Relaxed crystal structures

YCo4B (P6/mmm), relaxed in revTPSS:
{"group": "P6/mmm", "cell": {"a": 4.962, "c": 6.726}, "sites": [["Y", "1a", 0, 0, 0], ["Y", "1b", 0, 0, 0.5], ["Co", "2c", "1/3", "2/3", 0], ["Co", "6i", 0.5, 0, 0.2866], ["B", "2d", "1/3", "2/3", 0.5]]}
